Relaxed structures from a DFT study of the reaction Si-N + NH3 → Si-NH2 + H-N of one molecule with one Si-N bond in amorphous Si4O5N2

They can include metastable forms, forms that only their symmetry keeps from distorting, and reference structures, such as a clean host or a free molecule. Many lattices were held, and may come from another functional. Learned potentials proposed many of the starting structures, and made any amorphous part.

A cell of the film with the gas or its products, at a minimum along the reaction's path (3 H, 21 N, 50 O and 40 Si atoms), relaxed in r2SCAN+rVV10:
114
Lattice="11.6314 -0.2561 0.1706 -0.2457 10.8403 -0.216 0.1691 -0.2202 11.2723" pbc="T T T"
Si 8.268 3.179 0.09
O 6.696 9.853 0.136
O 3.513 6.14 0.161
N 11.2 9.047 0.365
N 8.279 8.083 0.594
O 1.961 8.01 0.73
O 5.245 1.024 0.783
O 7.97 4.625 0.821
O 10.981 0.739 1.049
O 5.455 4.82 0.987
N 2.643 1.952 1.199
Si 9.799 8.498 1.242
O 8.92 2.26 1.267
Si 0.604 8.62 1.379
Si 2.977 6.973 1.456
Si 7.547 9.465 1.493
O 0.083 3.147 1.792
Si 4.111 1.411 1.874
Si 10.382 1.916 1.942
Si 6.796 4.938 1.88
N 10.807 7.459 2.188
N 9.046 9.789 2.219
O 4.273 7.49 2.331
Si 1.545 2.641 2.365
O 2.05 6.312 2.598
O 6.705 6.403 2.568
O 6.441 9.674 2.64
N 1.179 9.508 2.695
O 4.585 2.648 2.79
O 3.806 0.155 2.896
O 6.871 3.861 3.08
O 2.004 3.895 3.309
Si 5.359 6.864 3.368
N 1.422 1.373 3.509
Si 2.368 -0.07 3.609
O 6.634 1.341 3.638
N 10.16 1.448 3.565
O 11.384 5.163 3.626
Si 5.887 2.757 3.721
Si 1.374 5.321 3.676
Si 10.635 6.611 3.659
Si 9.593 -0.182 3.869
Si 6.74 -0.18 4.134
O 4.702 5.581 4.165
O 9.116 6.425 4.241
Si 0.414 9.335 4.214
Si 11.58 1.115 4.532
O 5.904 7.842 4.527
N 10.817 10.286 4.461
N -0.084 7.782 4.655
O 5.233 10.286 4.843
N 8.001 10.536 4.752
N 1.811 10.08 5.021
N 5.44 3.196 5.319
O 1.568 5.784 5.258
Si 5.391 4.931 5.501
O 6.873 5.571 5.549
Si 8.452 5.821 5.611
Si 5.267 8.85 5.595
O 0.14 2.189 5.727
O 9.113 4.371 5.861
O 3.77 8.399 5.887
Si 0.673 6.958 5.972
H 10.584 9.934 5.987
O 9.077 1.841 6.37
H 9.861 8.525 6.421
Si 2.508 9.278 6.381
Si 8.182 0.517 6.511
O 6.705 1.152 6.648
Si 5.412 2.112 6.666
O 1.447 8.12 6.802
N 10.475 9.264 6.773
O 4.609 5.354 6.856
O 8.75 6.806 6.879
O 4.207 1.062 6.992
H 11.395 8.86 6.978
O 6.094 8.982 6.95
Si 9.082 3.302 7.061
O 11.213 6.252 7.24
Si 11.569 1.972 7.514
N 8.242 10.436 7.729
O 2.905 9.972 7.818
N 10.52 3.274 7.915
O 11.091 0.531 8.028
O 1.36 2.711 7.979
N 5.342 3.068 8.046
O 7.888 3.68 8.12
Si 9.89 6.804 8.075
Si 4.514 4.556 8.276
Si 6.778 9.676 8.252
Si 9.868 10.006 8.307
Si 4.208 0.299 8.469
O 2.974 4.641 8.725
O 9.902 8.249 8.776
N 5.823 -0.098 9.142
Si 6.598 3.499 9.112
Si 1.659 3.805 9.143
O 9.676 5.623 9.169
O 7.183 8.394 9.173
Si 10.488 4.216 9.327
O 0.412 4.782 9.494
N 5.62 4.914 9.56
N 3.937 1.231 9.906
O 10.099 10.408 9.889
N 6.972 2.388 10.422
O 9.69 3.319 10.413
O 1.412 0.32 10.458
Si 5.651 1.076 10.458
O 1.871 2.968 10.486
Si 7.17 8.123 10.749
Si 2.493 1.514 10.796
Si 11.577 -0.463 11.144
Si 5.24 5.629 11.053
O 6.022 7.048 11.103

A cell of the film with the gas or its products, at a minimum along the reaction's path (3 H, 21 N, 50 O and 40 Si atoms), relaxed in r2SCAN+rVV10:
114
Lattice="11.6314 -0.2561 0.1706 -0.2457 10.8403 -0.216 0.1691 -0.2202 11.2723" pbc="T T T"
O 3.552 6.368 0.109
Si 8.283 3.308 0.19
O 6.836 9.946 0.176
N 11.235 9.095 0.466
N 8.341 8.105 0.635
O 10.739 0.78 0.888
O 5.253 1.028 0.866
O 7.928 4.736 0.916
O 2.035 8.214 0.853
O 5.413 5.007 1.04
N 2.584 1.823 1.255
Si 9.847 8.485 1.329
O 8.92 2.403 1.38
Si 3.043 7.109 1.464
Si 0.63 8.695 1.507
Si 7.629 9.508 1.564
Si 4.079 1.377 1.936
O 0.075 3.016 1.873
Si 6.746 5.045 1.949
Si 10.338 1.83 2.029
N 10.875 7.414 2.21
N 9.108 9.72 2.344
Si 1.539 2.559 2.447
O 4.315 7.609 2.381
O 2.151 6.298 2.521
O 6.725 6.505 2.652
O 6.483 9.742 2.677
O 4.451 2.707 2.785
N 1.086 9.555 2.877
O 3.793 0.142 2.993
O 6.735 3.945 3.124
O 2.093 3.863 3.255
Si 5.369 6.966 3.434
N 10.204 1.241 3.612
O 6.44 1.419 3.559
O 11.545 5.115 3.612
Si 1.532 5.304 3.624
Si 10.75 6.52 3.649
N 1.438 1.369 3.671
Si 5.736 2.838 3.734
Si 2.366 -0.076 3.752
Si 9.354 10.408 3.922
Si 6.676 -0.047 4.126
O 9.227 6.135 4.147
O 4.694 5.689 4.223
H 8.166 8.112 4.334
Si 0.388 9.38 4.457
O 5.96 7.93 4.587
Si 11.559 1.095 4.667
N -0.07 7.749 4.706
N 8.872 8.656 4.828
N 10.817 10.308 4.879
O 5.224 10.365 4.898
N 8.128 0.014 4.968
H 9.652 8.053 5.07
O 1.769 5.817 5.177
N 1.871 10.061 5.157
N 5.341 3.25 5.359
Si 5.393 4.991 5.534
O 6.914 5.545 5.499
Si 8.509 5.671 5.544
Si 5.308 8.936 5.655
H 8.462 8.9 5.728
O 0.131 2.342 5.767
O 9.114 4.236 5.886
Si 0.822 6.92 5.931
O 3.851 8.413 5.976
Si 8.163 0.641 6.527
Si 2.558 9.241 6.494
O 9.178 1.856 6.563
Si 5.378 2.188 6.736
O 6.728 1.316 6.777
O 8.841 6.686 6.774
O 4.679 5.458 6.91
O 1.547 8.028 6.854
O 6.172 9.044 6.996
O 4.237 1.076 7.088
O 11.36 6.053 7.115
Si 9.1 3.324 7.202
Si 11.575 2.023 7.544
N 8.329 10.448 7.65
Si 10.102 6.858 7.791
O 11.187 0.453 7.89
O 10.309 8.486 7.896
O 2.99 9.933 7.923
O 1.344 2.709 8.088
N 5.331 3.151 8.109
N 10.533 3.308 8.067
O 7.899 3.775 8.216
Si 9.954 10.094 8.203
Si 4.529 4.649 8.319
Si 6.881 9.732 8.288
Si 4.27 0.287 8.548
O 2.972 4.699 8.713
O 9.886 5.896 9.112
N 5.918 -0.069 9.213
Si 6.591 3.565 9.188
Si 1.696 3.84 9.211
O 7.424 8.487 9.199
Si 10.536 4.391 9.393
O 0.47 4.831 9.598
N 5.634 5.002 9.604
O 10.151 10.182 9.801
N 3.973 1.195 9.984
O 1.355 0.392 10.45
Si 5.691 1.098 10.548
N 6.98 2.463 10.507
O 2.012 3.021 10.546
O 9.648 3.595 10.497
Si 2.504 1.508 10.84
Si 7.284 8.214 10.778
Si 11.311 10.368 10.93
Si 5.271 5.785 11.06
O 6.079 7.189 11.07

A cell of the film after the reaction (3 H, 21 N, 50 O and 40 Si atoms), relaxed in r2SCAN+rVV10:
114
Lattice="11.6314 -0.2561 0.1706 -0.2457 10.8403 -0.216 0.1691 -0.2202 11.2723" pbc="T T T"
Si 8.197 3.204 0.093
O 6.784 9.888 0.103
O 3.475 6.346 0.165
N 11.216 9.082 0.448
N 8.299 8.088 0.607
O 10.814 0.771 0.82
O 5.233 0.939 0.836
O 7.861 4.648 0.796
O 5.334 4.891 0.999
O 2.003 8.266 0.978
N 2.645 1.881 1.187
O 8.86 2.316 1.282
Si 9.816 8.473 1.267
Si 2.986 7.106 1.529
Si 7.581 9.477 1.492
Si 0.555 8.712 1.58
O 0.108 3.077 1.704
Si 10.362 1.918 1.819
Si 4.059 1.276 1.914
Si 6.698 4.953 1.864
N 10.797 7.419 2.197
Si 1.565 2.606 2.322
N 9.069 9.763 2.272
O 4.299 7.562 2.397
O 2.068 6.346 2.613
O 6.694 6.408 2.564
O 6.435 9.717 2.594
O 3.654 0.028 2.918
O 4.487 2.515 2.859
O 6.737 3.863 3.049
N 0.858 9.586 2.985
O 2.031 3.899 3.187
N 10.175 1.446 3.449
Si 5.383 6.892 3.401
N 1.404 1.405 3.55
O 6.627 1.371 3.628
O 11.392 5.117 3.568
Si 1.381 5.295 3.624
Si 2.243 -0.114 3.739
Si 5.808 2.743 3.733
Si 10.656 6.575 3.664
Si 9.544 -0.112 3.861
Si 6.718 -0.153 4.097
O 4.693 5.622 4.191
O 9.116 6.373 4.198
Si 11.547 1.303 4.494
O 6.013 7.872 4.518
N -0.064 7.689 4.683
Si 0.256 9.395 4.696
N 10.69 10.501 4.736
O 5.24 10.303 4.83
N 8.211 -0.254 4.934
O 1.562 5.648 5.231
N 1.809 10.1 5.194
N 5.396 3.188 5.341
Si 5.369 4.933 5.513
O 6.857 5.555 5.537
O 0.059 2.486 5.618
Si 8.44 5.8 5.566
Si 5.327 8.862 5.574
O 9.073 4.347 5.847
O 3.839 8.366 5.798
H 10.655 -0.193 5.932
Si 0.713 6.835 5.972
O 9.027 1.877 6.338
H 10.305 8.393 6.417
Si 2.585 9.166 6.424
Si 8.167 0.533 6.491
O 6.697 1.162 6.702
Si 5.379 2.101 6.698
N 11 9.084 6.714
O 8.769 6.772 6.824
O 1.633 7.896 6.798
O 4.592 5.371 6.865
O 6.119 8.994 6.946
O 4.224 0.995 7.036
Si 9.006 3.318 7.076
H 0.009 8.807 7.136
O 11.254 6.17 7.273
Si 11.516 2.076 7.412
N 8.347 10.359 7.608
O 11.034 0.572 7.678
O 1.299 2.736 7.934
N 10.441 3.293 7.938
O 3.042 9.816 7.866
Si 9.893 6.768 8.019
N 5.27 3.076 8.065
O 7.811 3.683 8.139
Si 10.038 9.948 8.077
Si 6.878 9.648 8.227
Si 4.457 4.575 8.28
Si 4.291 0.201 8.494
O 9.884 8.242 8.638
O 2.907 4.672 8.7
Si 6.518 3.502 9.142
Si 1.628 3.786 9.132
N 5.926 -0.135 9.161
O 9.654 5.644 9.172
O 7.255 8.367 9.156
Si 10.442 4.226 9.35
O 0.371 4.722 9.551
N 5.542 4.93 9.582
O 10.392 10.36 9.618
N 3.996 1.134 9.923
O 1.944 2.906 10.424
O 9.624 3.345 10.43
O 1.493 0.252 10.482
Si 5.681 1.003 10.506
N 6.917 2.385 10.451
Si 7.215 8.134 10.736
Si 2.551 1.457 10.782
Si 11.387 10.335 10.865
Si 5.178 5.712 11.054
O 6.046 7.083 11.092
